Relaxed structures: Zn0.5625Cd0.4375Se/Zn0.4375Cd0.1875Mg0.375S0.375Se0.625 on Zn0.625Cd0.375Se(001)

Each layer is strained to the substrate's lattice, and an alloy is one quasirandom cell.

Bulk Zn0.4375Cd0.1875Mg0.375S0.375Se0.625, strained in its (001) plane (3 Cd, 6 Mg, 6 S, 10 Se and 7 Zn atoms), relaxed in r2SCAN+rVV10:
32
Lattice="8.235 0 0 0 8.235 0 0 0 11.2266" pbc="T T T"
Mg 8.233 4.175 0.704
Zn 0.062 8.182 0.742
Zn 4.079 0.017 0.788
Zn 4.135 4.119 0.773
S 6.184 8.173 1.902
S 6.126 4.202 1.992
S 2.064 0.041 2.06
Se 2.122 4.082 2.165
Cd 6.149 2.036 3.348
Zn 2.085 1.958 3.413
Mg 6.065 6.231 3.397
Mg 2.118 6.289 3.504
Se 0.096 2.022 4.832
Se 8.195 6.209 4.826
Se 4.023 1.96 4.919
S 4.115 6.25 4.91
Mg 0.057 4.119 6.261
Mg 4.059 4.178 6.259
Zn 4.141 8.149 6.305
Mg 8.231 8.231 6.367
Se 6.176 4.132 7.645
S 6.108 8.2 7.573
Se 2.145 8.203 7.797
Se 2.054 4.141 7.869
Cd 6.139 1.964 9.114
Zn 2.084 2.03 9.169
Cd 6.21 6.253 9.204
Zn 2.024 6.203 9.253
Se 0.085 1.976 10.591
S 0.11 6.258 10.614
Se 4.029 2.056 10.659
Se 4.02 6.192 10.67

A superlattice of the two layers (15 Cd, 9 Mg, 10 S, 38 Se and 24 Zn atoms), relaxed in r2SCAN:
96
Lattice="8.235 0 0 0 8.235 0 0 0 34.4933" pbc="T T T"
Cd 4.075 4.152 0.635
Zn 4.094 8.198 0.604
Zn 0.022 0.01 0.662
Zn 0.035 4.096 0.71
Se 6.157 0.006 1.941
Se 2.074 0.065 2.041
Se 6.262 4.115 2.102
Se 1.968 4.017 2.224
Zn 2.041 1.972 3.596
Cd 6.187 6.242 3.647
Cd 6.162 1.998 3.66
Cd 2.046 6.226 3.667
Se 0.119 1.918 5.124
Se 3.974 1.935 5.127
Se 4.123 6.273 5.28
Se 8.228 6.271 5.296
Zn 0.034 0.031 6.692
Zn 4.076 0.032 6.698
Cd 0.049 4.04 6.683
Cd 4.064 4.055 6.695
Se 6.185 0.121 8.011
Se 2.04 0.003 8.138
Se 6.179 3.997 8.246
Se 2.051 4.116 8.381
Zn 2.033 1.989 9.62
Zn 6.204 1.985 9.61
Zn 2.032 6.249 9.622
Cd 6.209 6.247 9.611
Se 4.118 1.924 10.923
Se 0.002 2.028 11.029
Se 4.003 6.293 11.052
Se 0.121 6.192 11.155
Zn 0.037 4.074 12.449
Cd 4.072 4.064 12.448
Zn 0.041 0.035 12.483
Zn 4.076 0.036 12.467
Se 6.169 0.001 13.754
Se 2.067 0.136 13.907
Se 6.285 4.124 13.863
Se 1.944 3.982 14
Cd 6.188 2.019 15.433
Cd 2.046 6.206 15.407
Cd 6.187 6.226 15.445
Zn 2.036 2.029 15.489
Se 4.028 2.051 16.946
Se 0.085 1.994 16.975
Se 4.103 6.182 17.047
Se 0.014 6.25 17.068
Zn 0.026 0.031 18.434
Zn 4.092 0.03 18.368
Zn 4.143 4.085 18.355
Mg 8.205 4.101 18.421
S 6.15 8.207 19.579
S 2.085 0.068 19.679
S 6.089 4.171 19.661
Se 2.148 4.072 19.787
Mg 6.076 6.221 21.031
Zn 2.097 1.966 21.063
Cd 6.125 2.04 21.058
Mg 2.146 6.295 21.094
Se 8.224 6.202 22.436
Se 0.107 2.035 22.488
S 4.118 6.266 22.538
Se 4 1.982 22.607
Mg 0.071 4.138 23.917
Mg 4.05 4.216 23.904
Zn 4.134 8.152 23.953
Mg 8.225 8.217 23.983
S 6.113 8.208 25.207
Se 6.176 4.146 25.277
Se 2.131 8.206 25.438
Se 2.062 4.147 25.524
Zn 2.089 2.029 26.824
Cd 6.139 1.977 26.751
Cd 6.205 6.264 26.842
Zn 2.026 6.211 26.899
Se 0.081 1.98 28.237
S 0.107 6.264 28.247
Se 4.038 2.057 28.324
Se 4.021 6.207 28.326
Mg 8.222 4.188 29.557
Zn 0.061 8.178 29.613
Zn 4.083 0.019 29.697
Zn 4.136 4.135 29.657
S 6.21 8.152 30.802
S 6.142 4.221 30.869
S 2.038 0.034 30.953
Se 2.095 4.091 31.025
Cd 6.216 2.045 32.201
Zn 2.034 1.974 32.282
Mg 6.133 6.215 32.319
Mg 2.107 6.27 32.387
Se 4.037 1.949 33.675
S 4.129 6.296 33.732
Se 0.092 2.06 33.786
Se 0 6.163 33.826
